Relaxed structures from a DFT study of Ag on Ga's site in InGaZnO4 (P2/m)

They can include metastable forms and reference structures, such as a clean host or a free molecule. Learned potentials proposed many of the starting structures, and made any amorphous part.

A periodic cell (1 Ag, 23 Ga, 24 In, 96 O and 24 Zn atoms, charge -1, net moment 1 μB), relaxed in DD-r2SCAN (24.7% exact exchange):
168
Lattice="-9.4467 3.2725 -8.5453 -1.9887 -9.8174 8.5453 -7.7065 6.545 8.5453" pbc="T T T"
O -11.386 4.922 -5.383
O -8.549 3.268 -5.258
In -10.437 -0.005 -4.252
In -7.582 1.635 -4.27
In -10.437 3.278 -4.254
O -6.627 -0.003 -3.28
O -12.335 3.29 -3.263
O -9.496 -1.638 -3.149
O -9.483 1.636 -3.135
Zn -12.366 0.015 -1.297
Zn -6.659 0.016 -1.302
Ga -3.8 1.67 -1.26
Zn -12.36 3.279 -1.297
Zn -6.66 3.276 -1.312
Zn -12.361 6.543 -1.313
Ga -9.491 -1.638 -1.221
Ga -9.498 1.642 -1.218
Ga -9.498 4.906 -1.224
Ga -15.197 8.178 -1.238
O -4.711 0.067 -1.116
O -10.398 -3.272 -1.031
O -10.397 0.001 -1.02
O -10.399 3.276 -1.034
O -7.657 -1.635 -0.921
O -13.388 1.649 -0.92
O -7.671 1.649 -0.913
O -13.368 4.912 -0.93
O -4.088 -1.638 0.765
O -9.46 -4.897 0.906
O -9.476 -1.639 0.917
O -0.869 0.279 0.891
O -9.495 1.649 0.925
O -3.76 1.655 0.921
O -15.165 4.887 0.915
O -9.486 4.907 0.927
O -15.194 8.178 0.917
O -6.764 -3.29 1.019
O -12.467 -3.209 1.015
O -12.465 0.022 1.028
O -6.781 0.021 1.038
O -12.451 3.275 1.028
O -6.761 3.277 1.046
O -12.453 6.542 1.034
Ga -7.645 -4.916 1.217
Ga -13.382 -1.602 1.212
Ga -7.637 -1.64 1.212
Ag -1.905 -1.642 1.184
Ga -7.668 1.647 1.241
Ga -13.375 1.653 1.222
Ga -13.349 4.907 1.235
Zn -10.463 -6.534 1.317
Zn -10.503 -3.281 1.283
Zn -4.797 -3.311 1.307
Zn -10.492 -0.002 1.294
Zn -4.804 0.036 1.302
Zn -10.496 3.278 1.341
Zn -16.177 6.525 1.314
O -7.654 -4.909 3.149
O -13.379 -1.629 3.142
O -7.642 -1.647 3.143
O -13.381 1.648 3.143
O -13.377 8.172 3.148
O -7.664 1.645 3.17
O -13.362 4.909 3.161
O -7.67 4.906 3.189
O -10.543 -3.281 3.261
O -4.816 -3.276 3.28
O -1.922 -1.637 3.265
O -10.531 -0.004 3.262
O -4.816 -0.001 3.275
O -16.269 3.282 3.256
O -10.534 3.279 3.308
O -4.835 3.27 3.271
O -16.26 6.549 3.283
O -10.534 6.532 3.307
In -6.713 -6.542 4.238
In -15.293 -1.633 4.249
In -9.568 -1.645 4.249
In -12.434 -0.005 4.238
In -9.57 -4.912 4.268
In -3.85 -4.91 4.269
In -12.43 -3.27 4.266
In -6.707 -3.274 4.265
In -3.846 -1.635 4.284
In -6.706 -0.004 4.256
In -15.296 1.641 4.255
In -9.571 1.63 4.307
In -3.852 1.64 4.267
In -12.433 3.273 4.3
In -6.717 3.269 4.304
In -15.291 4.91 4.261
In -12.432 6.544 4.297
In -9.577 4.906 4.354
O -14.32 0.001 5.247
O -8.593 -6.544 5.263
O -2.874 -6.532 5.267
O -14.319 -3.26 5.26
O -8.598 -3.278 5.257
O -2.888 -3.285 5.287
O -8.587 -0.031 5.252
O -11.508 1.6 5.347
O -14.341 3.274 5.255
O -8.598 3.258 5.316
O -5.79 -8.149 5.353
O -11.483 -4.904 5.388
O -5.774 -4.909 5.381
O -11.487 -1.641 5.37
O -5.766 -1.639 5.389
O -5.761 1.617 5.382
O -17.199 1.654 5.379
O -11.511 4.909 5.414
Zn -2.922 -6.512 7.24
Zn -8.646 -3.291 7.231
Zn -14.358 -0.008 7.217
Zn -8.642 -0.043 7.229
Zn -14.36 3.262 7.235
Ga -5.78 -4.897 7.306
Ga -11.49 -1.655 7.302
Ga -5.772 -1.631 7.317
Ga -17.196 1.634 7.314
Ga -11.503 1.599 7.282
Ga -5.753 1.634 7.316
Zn -8.634 3.215 7.325
Zn -8.638 6.594 7.328
O -12.412 3.203 7.416
Ga -11.56 4.907 7.374
O -3.98 -8.106 7.536
O -6.693 -6.518 7.522
O -12.391 -3.283 7.503
O -6.683 -3.264 7.51
O -18.062 -0.007 7.456
O -12.403 -0.034 7.511
O -6.674 0.003 7.515
O -9.694 1.552 7.524
O -6.621 3.272 7.461
O -9.661 -4.916 7.618
O -3.954 -4.878 7.62
O -9.667 -1.673 7.607
O -15.355 -1.641 7.627
O -15.364 1.622 7.603
O -9.685 4.904 7.589
O -8.571 2.983 9.43
O -5.767 -4.894 9.471
O -11.479 -1.659 9.469
O -5.76 -1.635 9.46
O -11.462 1.617 9.457
O -8.748 -3.298 9.583
O -8.748 -0.073 9.569
O -14.451 -0.005 9.584
Ga -3.918 -8.111 9.776
Zn -6.778 -6.538 9.841
Ga -9.652 -4.919 9.81
Zn -6.784 -3.263 9.847
Ga -9.657 -1.678 9.79
Ga -15.353 -1.642 9.765
Zn -12.483 -0.013 9.838
Zn -6.783 0.01 9.828
Ga -9.635 1.561 9.778
Zn -12.488 -3.282 9.885
O -9.657 -1.655 11.718
O -9.645 1.629 11.707
O -6.83 -3.264 11.816
O -12.517 -0.002 11.812
In -8.702 -0.001 12.812
In -8.709 -3.274 12.855
In -11.562 -1.638 12.854
O -7.735 -4.91 13.917
O -10.59 -3.266 13.865

A periodic cell (1 Ag, 23 Ga, 24 In, 96 O and 24 Zn atoms), relaxed in r2SCAN:
168
Lattice="-9.5138 3.2959 -8.5977 -2.0024 -9.8877 8.5977 -7.7605 6.5918 8.5977" pbc="T T T"
O -11.466 4.953 -5.429
O -8.611 3.291 -5.308
In -10.502 -0.019 -4.291
In -7.633 1.647 -4.301
In -10.503 3.314 -4.296
O -6.668 -0.003 -3.293
O -12.409 3.285 -3.311
O -9.56 -1.654 -3.17
O -9.577 1.648 -3.186
Zn -12.454 0.02 -1.318
Zn -6.722 0.02 -1.31
Ga -3.828 1.68 -1.252
Zn -12.447 3.295 -1.321
Zn -6.709 3.301 -1.319
Zn -12.447 6.586 -1.317
Ga -9.564 -1.646 -1.226
Ga -9.576 1.655 -1.237
Ga -9.566 4.943 -1.231
Ga -15.302 8.235 -1.237
O -4.754 0.054 -1.081
O -10.477 -3.294 -1.033
O -10.481 0.004 -1.041
O -10.482 3.301 -1.049
O -7.713 -1.644 -0.924
O -13.477 1.661 -0.936
O -7.735 1.665 -0.936
O -13.453 4.937 -0.942
O -4.072 -1.644 0.819
O -9.538 -4.928 0.912
O -9.556 -1.64 0.916
O -0.897 0.228 0.912
O -9.57 1.659 0.922
O -3.795 1.666 0.92
O -15.271 4.918 0.923
O -9.558 4.937 0.933
O -15.302 8.236 0.921
O -6.812 -3.303 1.022
O -12.55 -3.239 1.013
O -12.547 0.021 1.027
O -6.829 0.026 1.035
O -12.534 3.294 1.032
O -6.804 3.296 1.041
O -12.538 6.583 1.035
Ga -7.701 -4.95 1.223
Ag -1.936 -1.655 1.175
Ga -13.471 -1.613 1.22
Ga -7.704 -1.645 1.221
Ga -13.464 1.66 1.231
Ga -7.73 1.664 1.245
Ga -13.436 4.936 1.243
Zn -10.526 -6.58 1.315
Zn -10.575 -3.293 1.293
Zn -4.846 -3.344 1.311
Zn -10.573 0.004 1.307
Zn -4.856 0.054 1.306
Zn -10.573 3.298 1.339
Zn -16.274 6.568 1.316
O -7.709 -4.943 3.166
O -7.704 -1.651 3.162
O -1.945 -1.65 3.17
O -13.472 -1.641 3.162
O -13.47 1.658 3.169
O -7.726 1.664 3.191
O -13.445 4.942 3.187
O -7.721 4.939 3.2
O -13.467 8.231 3.167
O -10.618 -3.299 3.275
O -4.857 -3.3 3.288
O -10.609 0.003 3.284
O -4.859 0.004 3.283
O -16.376 3.3 3.277
O -10.61 3.3 3.32
O -4.868 3.295 3.283
O -16.371 6.592 3.29
O -10.609 6.583 3.316
In -6.76 -6.588 4.274
In -9.636 -4.942 4.291
In -3.879 -4.945 4.294
In -12.517 -3.289 4.293
In -6.763 -3.297 4.295
In -9.64 -1.651 4.284
In -15.398 -1.647 4.282
In -3.901 -1.647 4.298
In -12.521 -0.003 4.279
In -6.763 0 4.288
In -15.398 1.648 4.289
In -9.641 1.645 4.333
In -3.88 1.652 4.288
In -12.516 3.294 4.327
In -6.762 3.294 4.327
In -15.393 4.94 4.292
In -9.637 4.942 4.338
In -12.516 6.593 4.321
O -8.659 -6.59 5.299
O -2.896 -6.579 5.306
O -14.419 -3.293 5.298
O -8.663 -3.297 5.299
O -2.895 -3.28 5.293
O -14.42 -0.002 5.296
O -8.655 -0.018 5.302
O -14.431 3.296 5.303
O -5.824 -8.219 5.405
O -11.563 -4.937 5.419
O -5.812 -4.942 5.416
O -11.568 -1.649 5.414
O -5.814 -1.648 5.422
O -11.581 1.625 5.408
O -5.801 1.632 5.418
O -17.321 1.657 5.42
O -8.667 3.299 5.368
O -11.558 4.945 5.475
Zn -2.941 -6.554 7.286
Zn -8.706 -3.311 7.281
Zn -14.457 -0.009 7.274
Zn -8.7 -0.045 7.283
Ga -11.582 1.616 7.35
Zn -14.473 3.287 7.287
Zn -8.677 6.663 7.35
Ga -5.819 -4.931 7.357
Ga -11.57 -1.664 7.358
Ga -5.813 -1.646 7.368
Ga -5.786 1.636 7.363
Ga -17.316 1.651 7.363
Zn -8.67 3.216 7.35
Ga -11.663 4.945 7.412
O -18.199 -0.005 7.529
O -12.506 3.243 7.512
O -6.675 3.287 7.535
O -3.996 -8.175 7.616
O -6.744 -6.567 7.57
O -12.482 -3.305 7.559
O -6.735 -3.288 7.56
O -12.491 -0.027 7.571
O -6.725 0.001 7.57
O -9.747 1.576 7.62
O -9.727 -4.948 7.673
O -3.972 -4.908 7.656
O -15.459 -1.657 7.678
O -9.729 -1.679 7.668
O -15.47 1.634 7.661
O -9.747 4.939 7.755
O -5.803 -4.932 9.518
O -11.56 -1.668 9.529
O -5.795 -1.652 9.515
O -11.551 1.633 9.518
O -8.649 3.061 9.511
O -8.799 -3.319 9.64
O -8.797 -0.064 9.636
O -14.549 -0.004 9.637
Ga -3.951 -8.169 9.826
Ga -15.455 -1.655 9.824
Ga -9.719 -1.688 9.845
Ga -9.705 1.574 9.832
Zn -6.828 -6.578 9.899
Ga -9.717 -4.953 9.851
Zn -12.575 -3.306 9.931
Zn -6.826 -3.291 9.907
Zn -12.574 -0.017 9.9
Zn -6.819 -0.001 9.894
O -9.726 -1.672 11.792
O -9.712 1.642 11.771
O -6.872 -3.292 11.885
O -12.608 -0.004 11.882
In -8.766 -3.301 12.928
In -11.643 -1.649 12.927
In -8.76 -0.007 12.891
O -7.796 -4.948 14.016
O -10.672 -3.305 13.965

A periodic cell (1 Ag, 23 Ga, 24 In, 96 O and 24 Zn atoms, charge -1, net moment 1 μB), relaxed in r2SCAN:
168
Lattice="-9.5138 3.2959 -8.5977 -2.0024 -9.8877 8.5977 -7.7605 6.5918 8.5977" pbc="T T T"
O -11.466 4.955 -5.42
O -8.611 3.291 -5.295
In -10.511 -0.006 -4.271
In -7.636 1.647 -4.295
In -10.511 3.302 -4.273
O -6.674 -0.004 -3.293
O -12.423 3.316 -3.272
O -9.562 -1.652 -3.165
O -9.547 1.647 -3.148
Zn -12.454 0.015 -1.298
Zn -6.706 0.016 -1.306
Ga -3.829 1.682 -1.264
Zn -12.448 3.304 -1.299
Zn -6.708 3.299 -1.316
Zn -12.449 6.591 -1.319
Ga -9.558 -1.651 -1.223
Ga -9.565 1.654 -1.218
Ga -9.566 4.942 -1.226
Ga -15.304 8.237 -1.244
O -4.748 0.068 -1.12
O -10.476 -3.297 -1.031
O -10.475 0 -1.019
O -10.477 3.3 -1.034
O -7.706 -1.647 -0.924
O -13.48 1.662 -0.923
O -7.72 1.661 -0.914
O -13.46 4.949 -0.931
O -4.125 -1.651 0.767
O -9.53 -4.935 0.91
O -9.544 -1.652 0.92
O -0.866 0.283 0.884
O -9.564 1.66 0.928
O -3.789 1.665 0.924
O -15.276 4.925 0.918
O -9.556 4.943 0.93
O -15.304 8.237 0.92
O -6.804 -3.314 1.02
O -12.549 -3.233 1.017
O -12.547 0.022 1.028
O -6.821 0.021 1.041
O -12.533 3.299 1.029
O -6.803 3.3 1.048
O -12.536 6.59 1.036
Ga -7.698 -4.951 1.22
Ga -7.688 -1.652 1.216
Ag -1.921 -1.654 1.198
Ga -13.475 -1.614 1.214
Ga -13.468 1.664 1.225
Ga -7.719 1.658 1.245
Ga -13.443 4.944 1.237
Zn -10.537 -6.584 1.324
Zn -10.575 -3.306 1.288
Zn -4.826 -3.336 1.315
Zn -10.565 -0.004 1.299
Zn -4.834 0.036 1.309
Zn -10.57 3.302 1.346
Zn -16.292 6.575 1.321
O -7.708 -4.944 3.166
O -7.696 -1.659 3.16
O -13.474 -1.642 3.158
O -13.476 1.66 3.159
O -7.719 1.657 3.187
O -13.457 4.944 3.176
O -7.726 4.941 3.206
O -13.473 8.231 3.164
O -10.616 -3.305 3.273
O -4.849 -3.298 3.295
O -1.938 -1.648 3.297
O -10.604 -0.005 3.274
O -4.848 -0.003 3.29
O -16.383 3.306 3.268
O -10.608 3.302 3.32
O -4.869 3.293 3.283
O -16.376 6.596 3.298
O -10.608 6.579 3.32
In -6.761 -6.588 4.264
In -9.637 -4.947 4.294
In -3.877 -4.945 4.295
In -12.518 -3.294 4.291
In -6.754 -3.297 4.293
In -9.635 -1.657 4.275
In -15.401 -1.645 4.274
In -3.875 -1.647 4.318
In -12.521 -0.005 4.263
In -6.753 -0.004 4.282
In -9.638 1.641 4.332
In -15.404 1.652 4.28
In -3.879 1.652 4.292
In -12.521 3.296 4.324
In -6.764 3.292 4.331
In -15.399 4.945 4.286
In -12.521 6.592 4.321
In -9.644 4.941 4.379
O -8.654 -6.59 5.303
O -2.894 -6.578 5.305
O -14.42 -3.283 5.298
O -8.659 -3.301 5.296
O -2.91 -3.311 5.331
O -14.421 0.001 5.285
O -8.648 -0.031 5.291
O -14.443 3.297 5.293
O -5.83 -8.207 5.388
O -11.562 -4.938 5.425
O -5.814 -4.945 5.418
O -11.568 -1.653 5.405
O -5.808 -1.651 5.427
O -11.588 1.61 5.381
O -5.8 1.629 5.417
O -17.32 1.667 5.414
O -8.659 3.281 5.356
O -11.593 4.944 5.447
Zn -2.942 -6.559 7.286
Zn -8.708 -3.315 7.278
Zn -14.459 -0.008 7.263
Zn -8.704 -0.043 7.275
Ga -11.585 1.609 7.329
Zn -14.461 3.284 7.283
Ga -5.822 -4.932 7.356
Ga -11.572 -1.667 7.35
Ga -5.815 -1.642 7.368
Ga -17.318 1.644 7.361
Ga -5.795 1.648 7.364
Zn -8.696 3.238 7.369
Ga -11.643 4.942 7.416
Zn -8.7 6.642 7.373
O -18.193 -0.008 7.501
O -12.504 3.225 7.462
O -6.672 3.297 7.507
O -4.007 -8.162 7.587
O -6.746 -6.565 7.574
O -12.484 -3.306 7.555
O -6.736 -3.287 7.562
O -12.496 -0.034 7.561
O -6.728 0.005 7.567
O -9.761 1.561 7.575
O -9.753 4.939 7.625
O -9.726 -4.951 7.67
O -3.979 -4.914 7.67
O -15.459 -1.652 7.676
O -9.732 -1.685 7.657
O -15.469 1.633 7.652
O -5.81 -4.929 9.526
O -11.563 -1.67 9.523
O -5.803 -1.646 9.515
O -11.547 1.629 9.512
O -8.623 3.001 9.474
O -8.804 -3.321 9.637
O -8.805 -0.073 9.624
O -14.547 -0.005 9.638
Ga -3.944 -8.171 9.829
Ga -15.46 -1.653 9.821
Ga -9.724 -1.69 9.844
Ga -9.701 1.575 9.832
Zn -6.825 -6.585 9.898
Ga -9.718 -4.954 9.865
Zn -12.575 -3.305 9.942
Zn -6.831 -3.286 9.904
Zn -12.57 -0.013 9.895
Zn -6.83 0.011 9.884
O -9.726 -1.667 11.786
O -9.713 1.644 11.774
O -6.877 -3.286 11.881
O -12.605 -0.002 11.877
In -8.77 -3.297 12.934
In -11.643 -1.649 12.931
In -8.763 -0.001 12.887
O -7.787 -4.945 14.004
O -10.666 -3.289 13.958

The perfect supercell (24 Ga, 24 In, 96 O and 24 Zn atoms), relaxed in HSEsol:
168
Lattice="-9.4319 3.2695 -8.5301 -1.9852 -9.8084 8.5301 -7.6937 6.5389 8.5301" pbc="T T T"
O -11.367 4.904 -5.378
O -8.539 3.269 -5.261
In -10.425 0 -4.265
In -7.571 1.635 -4.265
In -10.425 3.269 -4.265
O -6.602 0 -3.268
O -12.311 3.269 -3.268
O -9.483 -1.635 -3.151
O -9.483 1.634 -3.151
Zn -12.351 0 -1.299
Zn -6.642 0 -1.299
Zn -12.351 3.269 -1.299
Zn -6.642 3.269 -1.299
Zn -12.351 6.539 -1.299
Ga -9.486 -1.635 -1.221
Ga -9.486 1.635 -1.221
Ga -3.777 1.635 -1.221
Ga -9.486 4.904 -1.221
Ga -15.194 8.173 -1.221
O -10.391 -3.27 -1.026
O -10.391 0 -1.026
O -4.682 0 -1.026
O -10.391 3.269 -1.026
O -7.652 -1.635 -0.915
O -13.36 1.635 -0.915
O -7.652 1.635 -0.915
O -13.36 4.904 -0.915
O -9.475 -4.904 0.916
O -9.475 -1.635 0.916
O -3.767 -1.635 0.916
O -9.475 1.635 0.916
O -3.767 1.635 0.916
O -15.184 4.904 0.916
O -9.475 4.904 0.916
O -15.184 8.174 0.916
O -12.445 -3.27 1.027
O -6.737 -3.27 1.027
O -12.445 0 1.027
O -6.737 0 1.027
O -1.028 0 1.027
O -12.445 3.269 1.027
O -6.736 3.269 1.027
O -12.445 6.539 1.027
Ga -7.641 -4.904 1.222
Ga -13.35 -1.635 1.222
Ga -7.641 -1.635 1.222
Ga -1.933 -1.635 1.222
Ga -13.35 1.635 1.222
Ga -7.641 1.635 1.222
Ga -13.35 4.904 1.222
Zn -10.485 -6.539 1.3
Zn -10.485 -3.27 1.3
Zn -4.776 -3.27 1.3
Zn -10.485 0 1.3
Zn -4.776 0 1.3
Zn -10.485 3.269 1.3
Zn -16.193 6.539 1.3
O -7.644 -4.904 3.152
O -13.352 -1.635 3.152
O -7.644 -1.635 3.152
O -1.935 -1.635 3.152
O -13.352 1.635 3.152
O -7.644 1.635 3.152
O -13.352 4.904 3.152
O -7.644 4.904 3.152
O -13.352 8.174 3.152
O -10.525 -3.27 3.269
O -4.816 -3.269 3.269
O -10.525 0 3.269
O -4.816 0 3.269
O -16.233 3.269 3.269
O -10.525 3.27 3.269
O -4.816 3.269 3.269
O -16.233 6.539 3.269
O -10.525 6.539 3.269
In -6.702 -6.539 4.266
In -9.556 -4.904 4.266
In -3.848 -4.904 4.265
In -12.41 -3.27 4.266
In -6.702 -3.27 4.266
In -15.265 -1.635 4.266
In -9.556 -1.635 4.265
In -3.848 -1.635 4.265
In -12.41 0 4.265
In -6.702 0 4.265
In -15.265 1.635 4.266
In -9.556 1.635 4.265
In -3.848 1.635 4.265
In -12.41 3.269 4.265
In -6.702 3.269 4.266
In -15.265 4.904 4.266
In -9.556 4.904 4.265
In -12.41 6.539 4.265
O -8.588 -6.539 5.262
O -2.879 -6.539 5.262
O -14.296 -3.27 5.262
O -8.588 -3.27 5.262
O -2.879 -3.27 5.262
O -14.296 0 5.262
O -8.588 0 5.262
O -14.296 3.269 5.262
O -8.588 3.269 5.262
O -5.76 -8.174 5.379
O -11.469 -4.905 5.379
O -5.76 -4.905 5.379
O -11.469 -1.635 5.379
O -5.76 -1.635 5.379
O -17.177 1.634 5.379
O -11.469 1.634 5.379
O -5.76 1.634 5.379
O -11.469 4.904 5.379
Zn -2.919 -6.539 7.231
Zn -8.627 -3.27 7.231
Zn -14.336 0 7.231
Zn -8.627 0 7.231
Zn -14.336 3.269 7.231
Zn -8.627 3.269 7.231
Zn -8.627 6.539 7.231
Ga -5.762 -4.904 7.309
Ga -11.471 -1.635 7.309
Ga -5.762 -1.635 7.309
Ga -17.18 1.635 7.309
Ga -11.471 1.635 7.309
Ga -5.762 1.635 7.309
Ga -11.471 4.904 7.309
O -6.667 -6.539 7.504
O -12.376 -3.27 7.504
O -6.667 -3.27 7.504
O -18.084 0 7.504
O -12.376 0 7.504
O -6.667 0 7.504
O -12.376 3.269 7.504
O -6.667 3.269 7.504
O -3.928 -8.174 7.615
O -9.637 -4.904 7.615
O -3.928 -4.904 7.615
O -15.346 -1.635 7.615
O -9.637 -1.635 7.615
O -15.346 1.635 7.615
O -9.637 1.635 7.616
O -9.637 4.904 7.615
O -5.752 -4.904 9.446
O -11.46 -1.635 9.446
O -5.752 -1.635 9.446
O -11.46 1.635 9.446
O -8.722 -3.27 9.557
O -14.43 0 9.557
O -8.722 0 9.557
O -8.722 3.269 9.557
Ga -3.918 -8.174 9.752
Zn -6.762 -6.539 9.83
Ga -9.626 -4.904 9.752
Zn -12.47 -3.27 9.83
Zn -6.762 -3.27 9.83
Ga -15.335 -1.635 9.752
Ga -9.627 -1.635 9.752
Zn -12.47 0 9.83
Zn -6.762 0 9.83
Ga -9.627 1.635 9.752
O -9.629 -1.635 11.682
O -9.629 1.635 11.682
O -6.801 -3.269 11.799
O -12.51 0 11.799
In -8.687 -3.27 12.796
In -11.541 -1.635 12.796
In -8.687 0 12.796
O -10.573 -3.27 13.792
O -7.745 -4.905 13.909

A periodic cell (1 Ag, 23 Ga, 24 In, 96 O and 24 Zn atoms, charge +1, net moment 1 μB), relaxed in HSEsol:
168
Lattice="-9.4319 3.2695 -8.5301 -1.9852 -9.8084 8.5301 -7.6937 6.5389 8.5301" pbc="T T T"
O -11.379 4.935 -5.358
O -8.539 3.276 -5.271
In -7.566 1.634 -4.273
In -10.393 -0.033 -4.233
In -10.396 3.303 -4.24
O -6.593 -0.004 -3.267
O -12.292 3.249 -3.296
O -9.476 1.636 -3.161
O -9.465 -1.651 -3.138
Zn -12.344 0.022 -1.31
Zn -6.639 0.005 -1.303
Zn -12.342 3.265 -1.311
Zn -6.649 3.275 -1.314
Zn -12.358 6.539 -1.291
Ga -9.477 -1.632 -1.206
Ga -9.48 1.637 -1.224
Ga -3.79 1.664 -1.239
Ga -9.486 4.907 -1.217
Ga -15.211 8.168 -1.216
O -10.392 -3.262 -1.019
O -10.387 0.004 -1.045
O -4.665 0.003 -1.008
O -10.388 3.27 -1.045
O -7.638 -1.632 -0.906
O -13.361 1.646 -0.93
O -7.647 1.636 -0.921
O -13.353 4.892 -0.927
O -9.465 -4.879 0.915
O -9.467 -1.62 0.91
O -3.876 -1.628 0.87
O -9.474 1.637 0.906
O -3.787 1.68 0.916
O -15.164 4.872 0.921
O -9.48 4.898 0.919
O -15.212 8.167 0.926
O -6.724 -3.268 1.021
O -12.448 -3.206 1.018
O -12.436 0.023 1.023
O -6.73 0.012 1.026
O -1.006 0.208 0.998
O -12.434 3.266 1.028
O -6.742 3.269 1.03
O -12.453 6.533 1.028
Ga -7.634 -4.901 1.218
Ga -13.357 -1.587 1.227
Ga -7.631 -1.63 1.217
Ag -1.713 -1.638 1.169
Ga -13.349 1.644 1.226
Ga -7.645 1.64 1.223
Ga -13.335 4.892 1.227
Zn -10.454 -6.508 1.302
Zn -4.782 -3.33 1.304
Zn -10.486 -3.249 1.299
Zn -10.482 0.008 1.305
Zn -4.789 0.07 1.305
Zn -10.482 3.264 1.304
Zn -16.157 6.497 1.31
O -7.636 -4.897 3.143
O -7.635 -1.633 3.141
O -1.827 -1.636 3.118
O -13.36 8.17 3.144
O -13.363 -1.62 3.155
O -13.358 1.638 3.154
O -7.647 1.637 3.155
O -13.335 4.898 3.163
O -7.646 4.897 3.158
O -10.532 -3.264 3.263
O -4.796 -3.262 3.259
O -10.528 0.003 3.27
O -4.799 0.001 3.261
O -16.231 3.264 3.28
O -10.521 3.265 3.274
O -4.82 3.275 3.276
O -16.225 6.525 3.269
O -10.525 6.534 3.272
In -9.545 4.9 4.245
In -6.707 -6.535 4.255
In -9.55 -4.893 4.254
In -3.847 -4.908 4.275
In -6.699 -3.266 4.258
In -12.412 -3.248 4.28
In -15.271 -1.631 4.275
In -9.556 -1.634 4.257
In -3.859 -1.632 4.269
In -12.416 0.002 4.266
In -6.701 0 4.257
In -15.263 1.631 4.276
In -9.558 1.628 4.273
In -3.847 1.644 4.278
In -12.405 3.263 4.263
In -6.704 3.266 4.27
In -15.252 4.893 4.274
In -12.409 6.54 4.256
O -8.592 -6.535 5.248
O -2.86 -3.242 5.235
O -2.88 -6.541 5.268
O -14.302 -3.26 5.274
O -8.585 -3.266 5.251
O -14.301 0 5.271
O -8.583 -0.008 5.254
O -14.28 3.267 5.274
O -8.595 3.27 5.28
O -5.779 -8.177 5.37
O -11.457 -4.886 5.381
O -5.757 -4.896 5.366
O -11.467 -1.627 5.379
O -5.756 -1.632 5.37
O -17.178 1.624 5.393
O -11.48 1.636 5.378
O -5.758 1.627 5.378
O -11.427 4.903 5.406
Zn -2.921 -6.499 7.233
Zn -8.629 -3.281 7.218
Zn -14.348 -0.01 7.235
Zn -8.628 -0.044 7.221
Zn -8.606 3.165 7.225
Zn -14.328 3.27 7.237
Zn -8.609 6.635 7.225
Ga -5.766 -4.889 7.299
Ga -11.475 -1.645 7.308
Ga -5.763 -1.636 7.307
Ga -17.173 1.646 7.319
Ga -11.48 1.605 7.298
Ga -5.753 1.614 7.309
Ga -11.467 4.905 7.293
O -6.679 -6.518 7.49
O -12.384 -3.274 7.506
O -6.675 -3.262 7.492
O -18.083 0.008 7.531
O -12.39 -0.017 7.508
O -6.674 -0.007 7.504
O -6.663 3.248 7.523
O -12.353 3.267 7.526
O -3.955 -8.12 7.587
O -9.64 -4.907 7.618
O -3.934 -4.866 7.595
O -9.646 -1.662 7.617
O -15.365 -1.64 7.632
O -15.338 1.637 7.621
O -9.658 1.573 7.591
O -9.569 4.899 7.702
O -5.752 -4.889 9.438
O -5.746 -1.642 9.441
O -11.465 -1.652 9.452
O -11.476 1.595 9.453
O -8.692 3.058 9.53
O -8.718 -3.292 9.568
O -8.719 -0.064 9.571
O -14.444 -0.007 9.558
Ga -15.351 -1.642 9.746
Ga -3.961 -8.053 9.788
Zn -6.783 -6.498 9.838
Ga -9.632 -4.913 9.751
Zn -12.48 -3.279 9.83
Zn -6.765 -3.264 9.839
Ga -9.636 -1.68 9.764
Zn -12.494 -0.038 9.836
Zn -6.76 -0.019 9.841
Ga -9.664 1.513 9.794
O -9.64 -1.655 11.699
O -9.634 1.609 11.708
O -6.806 -3.269 11.808
O -12.511 -0.004 11.803
In -8.69 -3.277 12.804
In -11.547 -1.636 12.805
In -8.685 -0.02 12.814
O -10.585 -3.283 13.812
O -7.76 -4.908 13.923
